Relaxed structures from a DFT study of these cases:
- HfCl4 adsorbed on a full inhibitor layer of 1-octanethiol (bound by OctSH → C8H17S* + ½ H2; 6.1 per nm²) on bare Cu(111)
- the reaction HfCl4 → HfCl3* + Cl* at a full inhibitor layer of 1-octanethiol (bound by OctSH → C8H17S* + ½ H2; 6.1 per nm²) on bare Cu(111)
- the reaction [C8H17S]* + HfCl4 → Cl* + [C8H17S]HfCl3 at a full inhibitor layer of 1-octanethiol (bound by OctSH → C8H17S* + ½ H2; 6.1 per nm²) on bare Cu(111)
- HfCl4 adsorbed on a full inhibitor layer of 1-octanethiol (bound by OctSH → C8H17S* + ½ H2; 6.1 per nm²), less one molecule per cell, on bare Cu(111)
- the reaction [C8H17S]* + HfCl4 → Cl* + [C8H17S]HfCl3 at a full inhibitor layer of 1-octanethiol (bound by OctSH → C8H17S* + ½ H2; 6.1 per nm²), less one molecule per cell, on bare Cu(111)

They can include metastable forms and reference structures, such as a clean host or a free molecule. Learned potentials proposed many of the starting structures, and made any amorphous part.

A slab (C64Cl4Cu108H136HfS8), relaxed in r2SCAN+rVV10 with the first 54 atoms held:
321
Lattice="13.0813 0 0 -6.5407 11.3288 0 0 0 35" pbc="T T F"
Cu 2.907 0 6
Cu 7.267 0 6
Cu 11.628 0 6
Cu 0.727 1.259 6
Cu 5.087 1.259 6
Cu 9.448 1.259 6
Cu -1.454 2.518 6
Cu 2.907 2.518 6
Cu 7.267 2.518 6
Cu 0.727 3.776 6
Cu 5.087 3.776 6
Cu 9.448 3.776 6
Cu -1.454 5.035 6
Cu 2.907 5.035 6
Cu 7.267 5.035 6
Cu -3.634 6.294 6
Cu 0.727 6.294 6
Cu 5.087 6.294 6
Cu -1.454 7.553 6
Cu 2.907 7.553 6
Cu 7.267 7.553 6
Cu -3.634 8.811 6
Cu 0.727 8.811 6
Cu 5.087 8.811 6
Cu -5.814 10.07 6
Cu -1.453 10.07 6
Cu 2.907 10.07 6
Cu 1.454 0 8.055
Cu 5.814 0 8.055
Cu 10.174 0 8.055
Cu -0.727 1.259 8.055
Cu 3.634 1.259 8.055
Cu 7.994 1.259 8.055
Cu 1.454 2.518 8.055
Cu 5.814 2.518 8.055
Cu 10.174 2.518 8.055
Cu -0.727 3.776 8.055
Cu 3.634 3.776 8.055
Cu 7.994 3.776 8.055
Cu -2.907 5.035 8.055
Cu 1.454 5.035 8.055
Cu 5.814 5.035 8.055
Cu -0.727 6.294 8.055
Cu 3.634 6.294 8.055
Cu 7.994 6.294 8.055
Cu -2.907 7.553 8.055
Cu 1.454 7.553 8.055
Cu 5.814 7.553 8.055
Cu -5.087 8.811 8.055
Cu -0.727 8.811 8.055
Cu 3.634 8.811 8.055
Cu -2.907 10.07 8.055
Cu 1.454 10.07 8.055
Cu 5.814 10.07 8.055
Cu 2.166 1.241 10.131
Cu 6.534 1.249 10.136
Cu 10.892 1.247 10.131
Cu 0.001 2.529 10.109
Cu 4.353 2.502 10.066
Cu 8.722 2.528 10.117
Cu 2.166 3.745 10.096
Cu 6.549 3.748 10.089
Cu 10.884 3.747 10.107
Cu 0 5.024 10.111
Cu 4.335 5.024 10.065
Cu 8.721 5.025 10.105
Cu -2.199 6.301 10.105
Cu 2.165 6.304 10.093
Cu 6.548 6.3 10.088
Cu 0.001 7.52 10.109
Cu 4.354 7.546 10.069
Cu 8.722 7.521 10.118
Cu -2.189 8.804 10.132
Cu 2.168 8.809 10.13
Cu 6.533 8.802 10.136
Cu -4.355 10.063 10.092
Cu 0.003 10.063 10.091
Cu 4.366 10.066 10.098
Cu -2.175 11.311 10.098
Cu 2.186 11.318 10.091
Cu 6.544 11.317 10.092
Cu 0.735 1.276 12.144
Cu 5.088 1.287 12.146
Cu 9.453 1.283 12.142
Cu 2.927 2.567 12.132
Cu 5.089 3.798 12.073
Cu -1.445 5.026 12.067
Cu 2.926 5.026 12.067
Cu 7.224 5.026 12.095
Cu 5.09 6.252 12.073
Cu -1.45 7.463 12.149
Cu 2.925 7.484 12.13
Cu -3.631 8.771 12.144
Cu 0.734 8.78 12.145
Cu 5.086 8.766 12.149
Cu -5.809 10.117 12.127
Cu -1.444 10.117 12.136
Cu 2.915 10.122 12.138
Cu -3.626 11.259 12.14
Cu 0.732 11.267 12.126
Cu 5.097 11.264 12.134
Cu -1.447 2.587 12.153
Cu 7.239 2.598 12.186
Cu 0.758 3.775 12.22
Cu 9.449 3.785 12.224
Cu 0.758 6.279 12.222
Cu 9.449 6.268 12.224
Cu 7.236 7.452 12.183
S 3.549 1.232 13.897
S 7.93 1.239 13.882
S 12.27 1.251 13.886
S -0.818 8.795 13.884
S 3.534 8.819 13.897
S 7.913 8.81 13.879
S 1.208 5.027 14.126
S 9.345 5.028 14.146
H 3.435 4.146 14.461
H 3.429 5.918 14.467
H -1.556 4.143 14.721
H -1.556 5.912 14.719
C 2.914 5.03 14.845
C -2.116 5.028 15.037
H 5.333 0.308 15.231
H 1.011 0.449 15.24
H 5.308 9.742 15.242
H 9.737 0.502 15.285
C 4.702 1.192 15.348
H 5.341 2.075 15.271
H 0.878 2.22 15.29
H 9.604 2.274 15.25
H -3.498 7.787 15.262
H 0.866 7.843 15.306
H 5.315 7.975 15.284
H -3.37 9.56 15.287
H 0.982 9.616 15.254
C 0.315 1.283 15.355
C 9.042 1.342 15.359
C -4.063 8.717 15.361
C 0.293 8.774 15.363
C 4.676 8.858 15.355
H 4.945 4.158 16.259
H 4.941 5.899 16.262
C 2.987 5.025 16.366
C -2.28 5.031 16.549
H 11.997 0.264 16.626
C -0.495 1.188 16.633
C 3.895 1.173 16.631
C 8.228 1.31 16.637
H 3.187 2.01 16.624
H 7.536 2.16 16.646
H 7.503 7.903 16.639
H 3.151 8.042 16.621
C -4.888 8.754 16.634
C -0.531 8.863 16.633
C 3.858 8.879 16.632
H -5.511 9.657 16.638
H -1.13 9.781 16.619
H 3.285 0.262 16.661
H 7.606 0.406 16.65
H 11.863 2.011 16.669
C 4.47 5.027 16.735
H -1.246 8.033 16.663
H 3.247 9.79 16.656
H 2.48 4.142 16.775
H 2.477 5.902 16.78
H -0.343 4.156 16.869
H 10.219 4.156 16.864
H -2.858 5.91 16.862
H -0.339 5.896 16.868
C -0.91 5.028 17.222
H 1.112 0.405 17.842
H 6.769 4.163 17.817
H 6.761 5.906 17.818
H 5.484 0.434 17.893
H 9.816 0.514 17.866
C 0.384 1.226 17.878
C 4.759 1.256 17.884
C 9.099 1.345 17.89
H 0.975 2.151 17.877
H 5.353 2.178 17.856
H 9.705 2.261 17.89
H -3.418 7.811 17.9
H 0.934 7.915 17.893
H 5.308 7.877 17.87
C -4.027 8.724 17.894
C 0.336 8.835 17.887
C 4.713 8.799 17.892
H -3.313 9.558 17.874
H 5.437 9.622 17.905
H 1.059 9.661 17.855
C 4.842 5.026 18.213
C 6.363 5.032 18.353
H 4.419 4.145 18.713
C -0.924 5.028 18.746
H 4.411 5.901 18.717
H 1.03 4.153 18.904
H 1.031 5.9 18.902
H 3.181 2.023 19.131
H -1.473 4.152 19.118
H -1.471 5.906 19.117
H 3.126 8.036 19.131
H 12.079 0.205 19.17
H 3.361 0.284 19.199
H 7.696 0.351 19.182
C -0.424 1.139 19.166
C 3.932 1.222 19.163
C 8.286 1.278 19.176
H 11.916 1.947 19.181
H 7.554 2.096 19.188
H 8.803 4.168 19.221
H 8.797 5.915 19.223
H 7.506 7.967 19.184
H -1.221 8.109 19.178
C -4.85 8.791 19.174
C 3.876 8.837 19.165
C -0.483 8.919 19.168
H -5.447 9.713 19.172
H 3.306 9.776 19.195
H -1.065 9.85 19.168
C 0.496 5.027 19.301
C 6.916 5.035 19.77
C 8.441 5.04 19.78
H 6.549 4.157 20.319
H 6.544 5.911 20.319
H 1.17 0.407 20.417
H 9.878 0.531 20.42
H 5.546 0.587 20.437
C 0.424 1.212 20.428
C 9.138 1.342 20.437
C 4.766 1.359 20.428
H 0.997 2.148 20.426
H 5.298 2.319 20.404
H 9.718 2.274 20.438
H 5.227 7.738 20.424
H -3.411 7.816 20.443
H 0.933 7.915 20.437
C -4.006 8.739 20.44
C 4.702 8.703 20.436
C 0.357 8.85 20.435
H 5.489 9.468 20.441
H -3.279 9.561 20.429
H 1.102 9.656 20.427
H 2.589 4.158 20.812
C 0.626 5.03 20.817
H 2.587 5.906 20.805
H 10.131 5.047 21.149
H 0.117 4.152 21.238
C 2.09 5.033 21.249
C 9.039 5.04 21.178
H 0.114 5.907 21.235
H 12.118 0.182 21.711
H 3.433 0.299 21.744
H 7.75 0.313 21.718
C -0.399 1.124 21.706
C 3.951 1.268 21.711
C 8.321 1.252 21.719
H 11.929 1.923 21.711
H 3.16 2.028 21.701
H 7.57 2.052 21.734
H 8.724 4.156 21.74
H 8.713 5.917 21.744
H 7.515 7.998 21.728
H -1.226 8.14 21.712
H 3.086 8.062 21.71
C -4.83 8.812 21.718
C 3.884 8.815 21.715
C -0.47 8.937 21.71
H -5.417 9.741 21.718
H 3.375 9.789 21.736
H -1.033 9.881 21.714
C 2.295 5.041 22.757
H 1.22 0.444 22.946
H 9.941 0.549 22.943
H 5.293 2.408 22.941
H 1.16 9.596 22.944
H 5.597 0.686 22.962
C 0.443 1.217 22.971
C 9.163 1.32 22.986
C 4.794 1.432 22.969
H 0.978 2.174 22.97
H 9.701 2.278 23.008
H 3.356 5.035 23.017
H 5.21 7.674 22.961
H -3.431 7.808 23.004
H 0.881 7.873 22.988
C 4.721 8.656 22.977
C -3.991 8.754 22.988
C 0.367 8.841 22.978
H 5.533 9.393 22.963
H -3.231 9.543 22.954
H 1.832 4.167 23.223
H 1.844 5.926 23.212
Cl -1.418 5.077 23.809
C -0.374 1.09 24.249
H 12.186 0.129 24.291
H 7.818 0.193 24.262
H 3.493 0.331 24.313
C 8.344 1.152 24.259
C 3.988 1.305 24.254
H 7.591 1.939 24.35
H 11.948 1.874 24.305
H 3.21 2.071 24.306
H 3.125 8.054 24.318
H 7.525 8.091 24.337
H -1.229 8.241 24.317
C 3.914 8.808 24.259
C -4.816 8.892 24.26
C -0.447 9.002 24.253
H -5.358 9.841 24.274
H 3.434 9.789 24.307
H -0.939 9.979 24.287
Cl 8.007 5.013 24.765
H 0.254 1.168 25.139
H 4.622 1.41 25.137
H 4.545 8.702 25.145
H 0.179 8.913 25.144
H 8.975 1.186 25.15
H -4.188 8.856 25.153
Hf 10.169 5.041 25.562
Cl 10.553 3.169 26.843
Cl -2.586 6.905 26.87

A slab (C64Cu108H136S8), relaxed in r2SCAN+rVV10 with the first 54 atoms held:
316
Lattice="13.0813 0 0 -6.5407 11.3288 0 0 0 32.5" pbc="T T F"
Cu 2.907 0 6
Cu 7.267 0 6
Cu 11.628 0 6
Cu 0.727 1.259 6
Cu 5.087 1.259 6
Cu 9.448 1.259 6
Cu -1.454 2.518 6
Cu 2.907 2.518 6
Cu 7.267 2.518 6
Cu 0.727 3.776 6
Cu 5.087 3.776 6
Cu 9.448 3.776 6
Cu -1.454 5.035 6
Cu 2.907 5.035 6
Cu 7.267 5.035 6
Cu -3.634 6.294 6
Cu 0.727 6.294 6
Cu 5.087 6.294 6
Cu -1.454 7.553 6
Cu 2.907 7.553 6
Cu 7.267 7.553 6
Cu -3.634 8.811 6
Cu 0.727 8.811 6
Cu 5.087 8.811 6
Cu -5.814 10.07 6
Cu -1.453 10.07 6
Cu 2.907 10.07 6
Cu 1.454 0 8.056
Cu 5.814 0 8.056
Cu 10.174 0 8.056
Cu -0.727 1.259 8.056
Cu 3.634 1.259 8.056
Cu 7.994 1.259 8.056
Cu 1.454 2.518 8.056
Cu 5.814 2.518 8.056
Cu 10.174 2.518 8.056
Cu -0.727 3.776 8.056
Cu 3.634 3.776 8.056
Cu 7.994 3.776 8.056
Cu -2.907 5.035 8.056
Cu 1.454 5.035 8.056
Cu 5.814 5.035 8.056
Cu -0.727 6.294 8.056
Cu 3.634 6.294 8.056
Cu 7.994 6.294 8.056
Cu -2.907 7.553 8.056
Cu 1.454 7.553 8.056
Cu 5.814 7.553 8.056
Cu -5.087 8.811 8.056
Cu -0.727 8.811 8.056
Cu 3.634 8.811 8.056
Cu -2.907 10.07 8.056
Cu 1.454 10.07 8.056
Cu 5.814 10.07 8.056
Cu 2.164 1.242 10.136
Cu 6.532 1.247 10.135
Cu 10.889 1.246 10.134
Cu -0.002 2.528 10.113
Cu 4.351 2.502 10.071
Cu 8.72 2.525 10.117
Cu 2.164 3.744 10.102
Cu 6.546 3.747 10.093
Cu 10.883 3.747 10.107
Cu -0.001 5.024 10.113
Cu 4.334 5.024 10.068
Cu 8.716 5.024 10.104
Cu -2.2 6.3 10.106
Cu 2.162 6.303 10.099
Cu 6.545 6.3 10.091
Cu -0.001 7.518 10.114
Cu 4.351 7.544 10.072
Cu 8.72 7.521 10.118
Cu -2.192 8.803 10.135
Cu 2.165 8.806 10.135
Cu 6.532 8.802 10.135
Cu -4.357 10.062 10.093
Cu 0 10.06 10.093
Cu 4.363 10.064 10.098
Cu -2.177 11.312 10.099
Cu 2.184 11.316 10.093
Cu 6.542 11.317 10.095
Cu 5.089 1.287 12.147
Cu 9.444 1.281 12.149
Cu 2.922 2.566 12.143
Cu 5.085 3.798 12.081
Cu -1.447 5.025 12.068
Cu 2.927 5.025 12.072
Cu 7.22 5.026 12.1
Cu 5.086 6.251 12.081
Cu 2.921 7.483 12.142
Cu -3.639 8.771 12.149
Cu 5.088 8.765 12.148
Cu -5.812 10.12 12.131
Cu -1.451 10.117 12.137
Cu 2.91 10.119 12.14
Cu -3.632 11.259 12.142
Cu 0.729 11.259 12.129
Cu 5.091 11.26 12.135
Cu 0.728 1.278 12.152
Cu -1.452 2.588 12.157
Cu 7.236 2.6 12.186
Cu 0.756 3.776 12.228
Cu 9.447 3.783 12.217
Cu 0.756 6.275 12.231
Cu 9.447 6.268 12.218
Cu -1.454 7.461 12.155
Cu 7.235 7.45 12.183
Cu 0.728 8.775 12.151
S 3.562 1.224 13.897
S 7.899 1.233 13.884
S 12.245 1.247 13.889
S -0.833 8.795 13.888
S 3.55 8.819 13.898
S 7.892 8.81 13.883
S 1.164 5.024 14.148
S 9.307 5.027 14.135
H 3.396 4.153 14.471
H 3.379 5.924 14.494
H -1.607 4.133 14.737
H -1.603 5.902 14.745
C 2.869 5.029 14.866
C -2.17 5.018 15.05
H 0.983 0.434 15.24
H -3.507 7.783 15.247
H 0.98 9.599 15.249
H 5.318 0.292 15.255
H 9.7 0.475 15.281
H 5.333 2.058 15.298
H 0.858 2.205 15.293
H 9.575 2.247 15.263
H 0.858 7.827 15.288
H 5.314 7.948 15.287
H -3.384 9.556 15.281
H 5.318 9.714 15.262
C 4.688 1.178 15.364
C 0.29 1.271 15.355
C 9.008 1.317 15.361
C -4.074 8.712 15.355
C 0.289 8.759 15.357
C 4.679 8.833 15.363
H 4.9 4.136 16.278
H 4.902 5.876 16.284
C 2.945 5.009 16.386
H 11.961 0.258 16.619
H 7.572 0.369 16.643
C -0.524 1.179 16.631
C 3.865 1.16 16.637
C 8.19 1.275 16.637
H 3.164 2.003 16.625
H 7.494 2.122 16.649
C -2.365 5.011 16.558
H 7.499 7.889 16.638
H 3.155 8.007 16.621
C -4.892 8.741 16.631
C -0.529 8.839 16.631
C 3.856 8.848 16.636
H -5.517 9.643 16.642
H -1.129 9.757 16.624
H 3.246 0.254 16.656
H 11.838 2.005 16.664
H -1.245 8.01 16.656
H 3.24 9.756 16.657
H 2.437 4.123 16.788
C 4.428 5.005 16.756
H 2.436 5.882 16.811
H -0.433 4.141 16.921
H 10.13 4.133 16.855
H -2.953 5.886 16.863
H -0.434 5.88 16.927
C -1.011 5.009 17.262
H 1.069 0.382 17.848
H 5.438 0.404 17.906
H 9.774 0.478 17.87
C 0.347 1.208 17.881
C 4.718 1.23 17.897
C 9.057 1.308 17.892
H 0.945 2.128 17.886
H 5.317 2.149 17.88
H 9.662 2.224 17.897
H 6.723 4.131 17.861
H 6.722 5.874 17.861
H -3.418 7.794 17.891
H 0.938 7.886 17.885
H 5.308 7.856 17.878
C -4.028 8.707 17.888
C 0.339 8.806 17.883
C 4.709 8.774 17.896
H -3.315 9.541 17.87
H 1.061 9.632 17.855
H 5.43 9.601 17.907
C 4.794 5.002 18.235
C 6.314 5.002 18.391
H 4.364 4.123 18.733
H 4.364 5.878 18.737
C -1.069 5.004 18.785
H 0.879 4.132 19.002
H 0.878 5.879 19.004
H 3.138 1.998 19.142
H -1.628 4.127 19.137
H -1.63 5.879 19.141
H 3.13 8.004 19.14
H 12.02 0.197 19.157
H 3.306 0.257 19.196
H 7.645 0.315 19.175
C -0.469 1.123 19.164
C 3.883 1.191 19.17
C 8.238 1.239 19.174
H 11.881 1.94 19.181
H 7.508 2.059 19.185
H 7.505 7.946 19.176
H -1.208 8.065 19.178
C -4.85 8.769 19.168
C 3.873 8.812 19.169
C -0.48 8.885 19.164
H -5.447 9.69 19.171
H 3.294 9.746 19.194
H -1.073 9.809 19.159
H 8.742 4.132 19.31
H 8.74 5.878 19.312
C 0.332 5.004 19.384
C 6.844 5.003 19.817
C 8.369 5.004 19.861
H 1.117 0.366 20.408
H 5.488 0.534 20.444
H 9.818 0.482 20.424
C 0.373 1.173 20.429
C 4.713 1.312 20.439
C 9.085 1.299 20.437
H 0.95 2.106 20.444
H 9.674 2.226 20.435
H 5.253 2.267 20.425
H 6.465 4.126 20.359
H 6.463 5.879 20.359
H 5.243 7.738 20.426
H -3.413 7.785 20.431
H 0.94 7.9 20.444
C -4.005 8.709 20.433
C 4.703 8.693 20.438
C 0.362 8.833 20.43
H -3.275 9.529 20.424
H 5.477 9.471 20.442
H 1.104 9.641 20.411
C 0.407 5.003 20.904
H 2.368 4.128 20.977
H 2.369 5.876 20.975
H -0.118 4.124 21.303
C 8.931 5.003 21.275
H 10.025 5.003 21.275
H -0.118 5.881 21.305
C 1.852 5.003 21.395
H 12.054 0.136 21.695
H 3.365 0.254 21.74
H 7.682 0.296 21.722
C -0.449 1.071 21.706
C 3.894 1.216 21.718
C 8.267 1.224 21.718
H 11.889 1.878 21.727
H 3.111 1.984 21.712
H 7.529 2.037 21.729
H 3.099 8.026 21.711
H 7.521 7.963 21.721
H -1.204 8.125 21.726
C -4.826 8.778 21.713
C 3.883 8.792 21.717
C -0.462 8.933 21.706
H -5.416 9.704 21.717
H 3.357 9.756 21.737
H -1.041 9.867 21.695
H 8.598 4.121 21.828
H 8.597 5.883 21.83
H 1.142 0.323 22.94
C 1.989 5.004 22.91
H 1.128 9.681 22.941
H 9.856 0.481 22.955
H 5.53 0.609 22.97
C 0.399 1.128 22.968
C 9.118 1.291 22.979
C 4.733 1.361 22.98
H 0.977 2.059 22.962
H 9.7 2.221 22.97
H 5.241 2.333 22.962
H 5.228 7.674 22.963
H -3.391 7.787 22.965
H 0.962 7.945 22.965
C 4.721 8.647 22.98
C -3.977 8.714 22.975
C 0.384 8.876 22.969
H 5.52 9.397 22.969
H -3.243 9.527 22.954
H 3.037 5.003 23.219
H 1.513 5.884 23.349
H 1.511 4.126 23.351
H 12.096 0.105 24.291
H 3.413 0.263 24.309
H 7.735 0.276 24.31
C -0.414 1.037 24.252
C 3.92 1.231 24.261
C 8.305 1.208 24.263
H 11.954 1.861 24.324
H 3.15 2.005 24.317
H 7.589 2.031 24.329
H 3.136 8.009 24.317
H 7.577 7.963 24.321
H -1.144 8.147 24.325
C -4.793 8.79 24.258
C 3.909 8.78 24.26
C -0.429 8.97 24.252
H -5.368 9.719 24.306
H 3.406 9.751 24.307
H -0.999 9.902 24.29
H 0.228 1.071 25.134
H 4.551 1.321 25.148
H 8.946 1.25 25.146
H -4.153 8.749 25.142
H 4.539 8.689 25.147
H 0.212 8.937 25.136

A slab (C64Cu108H136S8), relaxed in r2SCAN+rVV10 with the first 54 atoms held:
316
Lattice="13.0813 0 0 -6.5407 11.3288 0 0 0 32.5" pbc="T T F"
Cu 2.907 0 6
Cu 7.267 0 6
Cu 11.628 0 6
Cu 0.727 1.259 6
Cu 5.087 1.259 6
Cu 9.448 1.259 6
Cu -1.454 2.518 6
Cu 2.907 2.518 6
Cu 7.267 2.518 6
Cu 0.727 3.776 6
Cu 5.087 3.776 6
Cu 9.448 3.776 6
Cu -1.454 5.035 6
Cu 2.907 5.035 6
Cu 7.267 5.035 6
Cu -3.634 6.294 6
Cu 0.727 6.294 6
Cu 5.087 6.294 6
Cu -1.454 7.553 6
Cu 2.907 7.553 6
Cu 7.267 7.553 6
Cu -3.634 8.811 6
Cu 0.727 8.811 6
Cu 5.087 8.811 6
Cu -5.814 10.07 6
Cu -1.453 10.07 6
Cu 2.907 10.07 6
Cu 1.454 0 8.056
Cu 5.814 0 8.056
Cu 10.174 0 8.056
Cu -0.727 1.259 8.056
Cu 3.634 1.259 8.056
Cu 7.994 1.259 8.056
Cu 1.454 2.518 8.056
Cu 5.814 2.518 8.056
Cu 10.174 2.518 8.056
Cu -0.727 3.776 8.056
Cu 3.634 3.776 8.056
Cu 7.994 3.776 8.056
Cu -2.907 5.035 8.056
Cu 1.454 5.035 8.056
Cu 5.814 5.035 8.056
Cu -0.727 6.294 8.056
Cu 3.634 6.294 8.056
Cu 7.994 6.294 8.056
Cu -2.907 7.553 8.056
Cu 1.454 7.553 8.056
Cu 5.814 7.553 8.056
Cu -5.087 8.811 8.056
Cu -0.727 8.811 8.056
Cu 3.634 8.811 8.056
Cu -2.907 10.07 8.056
Cu 1.454 10.07 8.056
Cu 5.814 10.07 8.056
Cu 2.168 1.248 10.136
Cu 6.532 1.25 10.139
Cu 10.891 1.243 10.131
Cu -0.003 2.517 10.096
Cu 4.352 2.506 10.075
Cu 8.72 2.523 10.113
Cu 6.543 3.749 10.095
Cu 10.888 3.747 10.106
Cu 2.173 3.752 10.102
Cu -0.005 5.024 10.11
Cu 4.32 5.024 10.095
Cu 8.718 5.024 10.106
Cu -2.196 6.299 10.104
Cu 2.171 6.297 10.099
Cu 6.542 6.298 10.093
Cu -0.003 7.531 10.097
Cu 4.353 7.541 10.077
Cu 8.72 7.523 10.115
Cu -2.192 8.806 10.134
Cu 2.169 8.801 10.136
Cu 6.532 8.799 10.138
Cu -4.358 10.066 10.093
Cu 0 10.067 10.091
Cu 4.363 10.062 10.1
Cu -2.177 11.314 10.1
Cu 2.183 11.313 10.093
Cu 6.543 11.31 10.093
Cu 0.734 1.259 12.141
Cu 9.456 1.274 12.14
Cu 5.087 3.804 12.097
Cu -1.444 5.026 12.087
Cu 7.231 5.025 12.102
Cu 5.087 6.246 12.096
Cu -3.633 8.779 12.145
Cu 0.734 8.797 12.14
Cu -5.806 10.108 12.134
Cu -1.446 10.124 12.143
Cu 2.917 10.115 12.143
Cu -3.625 11.264 12.143
Cu 0.733 11.274 12.134
Cu 5.097 11.255 12.14
Cu 5.09 1.291 12.15
Cu -1.448 2.573 12.154
Cu 2.928 2.571 12.151
Cu 7.241 2.6 12.186
Cu 0.738 3.737 12.162
Cu 9.463 3.767 12.197
Cu 2.909 5.027 12.157
Cu -3.618 6.283 12.198
Cu 0.737 6.317 12.162
Cu 7.24 7.449 12.183
Cu -1.454 7.477 12.151
Cu 2.927 7.481 12.151
Cu 5.089 8.762 12.152
S 3.554 1.245 13.908
S 7.941 1.239 13.887
S 12.282 1.237 13.892
S -0.8 8.806 13.889
S 3.546 8.8 13.91
S 7.912 8.806 13.889
S 1.319 5.027 13.978
S 9.418 5.023 14.081
H -1.597 4.136 15.01
H 3.319 4.135 15.021
H -1.598 5.907 15.013
H 3.315 5.914 15.03
H 0.988 0.349 15.237
H 9.709 2.155 15.227
C -2.205 5.021 15.222
C 2.709 5.022 15.213
H -3.4 7.87 15.218
H 0.979 9.684 15.248
H 5.357 0.383 15.252
H 9.697 0.382 15.281
C 0.341 1.224 15.347
H 0.959 2.123 15.267
H 5.329 2.151 15.267
H 0.949 7.911 15.27
H 5.306 7.865 15.271
C -4.03 8.754 15.346
H -3.397 9.644 15.277
H 5.351 9.633 15.267
C 4.708 1.257 15.355
C 9.071 1.275 15.351
C 0.331 8.81 15.351
C 4.693 8.765 15.362
H 11.975 0.305 16.638
C -0.464 1.194 16.63
C 3.906 1.235 16.642
C 8.268 1.323 16.636
H 3.212 2.084 16.65
H 7.66 2.235 16.648
C -2.738 5.018 16.646
C 2.098 5.014 16.602
H 7.637 7.801 16.643
H -1.16 7.974 16.644
C -4.832 8.71 16.633
C -0.482 8.836 16.63
C 3.885 8.788 16.645
H -1.123 9.725 16.638
H 3.28 0.335 16.662
H 7.564 0.482 16.655
H -1.142 2.055 16.651
H 1.444 4.138 16.697
H 1.44 5.886 16.705
H 3.191 7.94 16.652
H 7.549 9.553 16.653
H 3.26 9.688 16.663
H 9.693 4.144 16.779
H -3.389 5.891 16.783
H -1.017 4.14 17.623
H -1.017 5.893 17.625
H 3.767 4.136 17.662
C -1.669 5.016 17.735
C 3.111 5.012 17.742
H 3.763 5.891 17.668
H 1.089 0.339 17.861
H 5.479 0.432 17.878
H 9.757 0.359 17.865
C 0.413 1.203 17.877
C 4.782 1.279 17.889
C 9.149 1.273 17.881
H 1.061 2.089 17.863
H 9.863 2.105 17.862
H 5.408 2.181 17.868
H 5.386 7.847 17.877
H -3.24 7.92 17.859
H 1.035 7.933 17.867
C 4.757 8.746 17.895
C -3.953 8.754 17.879
C 0.39 8.821 17.881
H 5.452 9.596 17.887
H -3.344 9.667 17.868
H 1.068 9.684 17.869
H 1.738 4.131 19.138
C -2.306 5.014 19.12
C 2.399 5.007 19.089
H 1.731 5.878 19.142
H 12.03 0.309 19.177
H 3.334 0.356 19.183
H 7.621 0.496 19.181
C -0.4 1.192 19.164
C 3.969 1.252 19.175
C 8.343 1.324 19.172
H -1.075 2.058 19.172
H 3.276 2.103 19.185
H 7.743 2.243 19.189
H 10.117 4.139 19.206
H -2.966 5.888 19.207
H 7.72 7.779 19.181
H 3.251 7.916 19.187
H -1.105 7.966 19.169
C -4.763 8.699 19.168
C -0.428 8.83 19.165
C 3.939 8.771 19.178
H -5.486 9.525 19.176
H -1.077 9.715 19.177
H 3.3 9.664 19.183
H -0.666 4.14 20.218
H -0.669 5.892 20.221
H 3.974 4.133 20.275
C -1.327 5.014 20.286
C 3.312 5.008 20.307
H 3.968 5.888 20.277
H 1.135 0.343 20.412
H 9.812 0.344 20.404
H 5.512 0.424 20.424
C 0.459 1.208 20.421
C 4.822 1.277 20.435
C 9.201 1.256 20.428
H 1.111 2.092 20.404
H 9.916 2.089 20.426
H 5.459 2.171 20.428
H -3.194 7.933 20.426
H 1.075 7.924 20.409
H 5.432 7.863 20.436
C -3.909 8.765 20.427
C 0.427 8.811 20.424
C 4.789 8.753 20.441
H 5.473 9.611 20.431
H -3.3 9.678 20.407
H 1.107 9.673 20.417
H 1.857 4.128 21.622
C -2.038 5.011 21.634
C 2.52 5.004 21.607
H 1.851 5.876 21.623
H 12.075 0.326 21.728
H 3.363 0.358 21.721
H 7.683 0.452 21.724
C -0.351 1.206 21.71
C 4.005 1.248 21.718
C 8.394 1.288 21.719
H -1.021 2.075 21.72
H 3.32 2.105 21.734
H 7.782 2.199 21.745
H 10.384 4.133 21.691
H -2.703 5.884 21.693
H 7.749 7.82 21.738
H -1.057 7.95 21.722
H 3.29 7.915 21.738
C -4.721 8.731 21.715
C -0.385 8.817 21.711
C 3.969 8.778 21.723
H -5.433 9.567 21.719
H -1.039 9.699 21.726
H 3.321 9.663 21.723
H -0.438 4.141 22.777
C -1.101 5.013 22.833
H -0.444 5.889 22.778
H 9.888 0.328 22.929
H 1.19 0.353 22.94
H 1.171 2.099 22.933
H 4.038 4.133 22.855
C 3.376 5.007 22.866
H 4.033 5.884 22.855
H 1.131 7.923 22.94
H -3.233 9.692 22.93
H 1.156 9.669 22.94
H 5.547 0.405 22.953
C 0.517 1.219 22.961
C 9.259 1.225 22.97
C 4.86 1.259 22.978
H 5.499 2.15 22.971
H 9.956 2.071 22.967
H -3.161 7.949 22.966
H 5.467 7.889 22.979
C -3.86 8.794 22.969
C 0.48 8.806 22.964
C 4.822 8.775 22.984
H 5.503 9.634 22.958
C 2.538 5.005 24.138
H 1.893 4.122 24.181
H 10.594 4.127 24.247
C -1.846 5.009 24.16
H -2.492 5.888 24.249
H 1.886 5.882 24.18
H 3.421 0.325 24.31
H 12.153 0.338 24.32
H 7.78 0.37 24.31
C -0.283 1.218 24.256
C 4.044 1.223 24.263
C 8.456 1.229 24.263
H -0.926 2.1 24.321
H 3.376 2.086 24.328
H 7.843 2.131 24.342
H -0.966 7.935 24.327
H 3.34 7.941 24.332
H 7.804 7.883 24.336
C -4.666 8.787 24.259
C -0.321 8.815 24.257
C 4.004 8.808 24.267
H -5.344 9.644 24.306
H -0.966 9.697 24.315
H 3.377 9.703 24.313
H -1.161 5.01 25.01
H 3.16 5.008 25.035
H 0.372 1.217 25.13
H 4.686 1.23 25.146
H 9.107 1.189 25.139
H -4.018 8.827 25.137
H 0.331 8.822 25.133
H 4.645 8.803 25.151
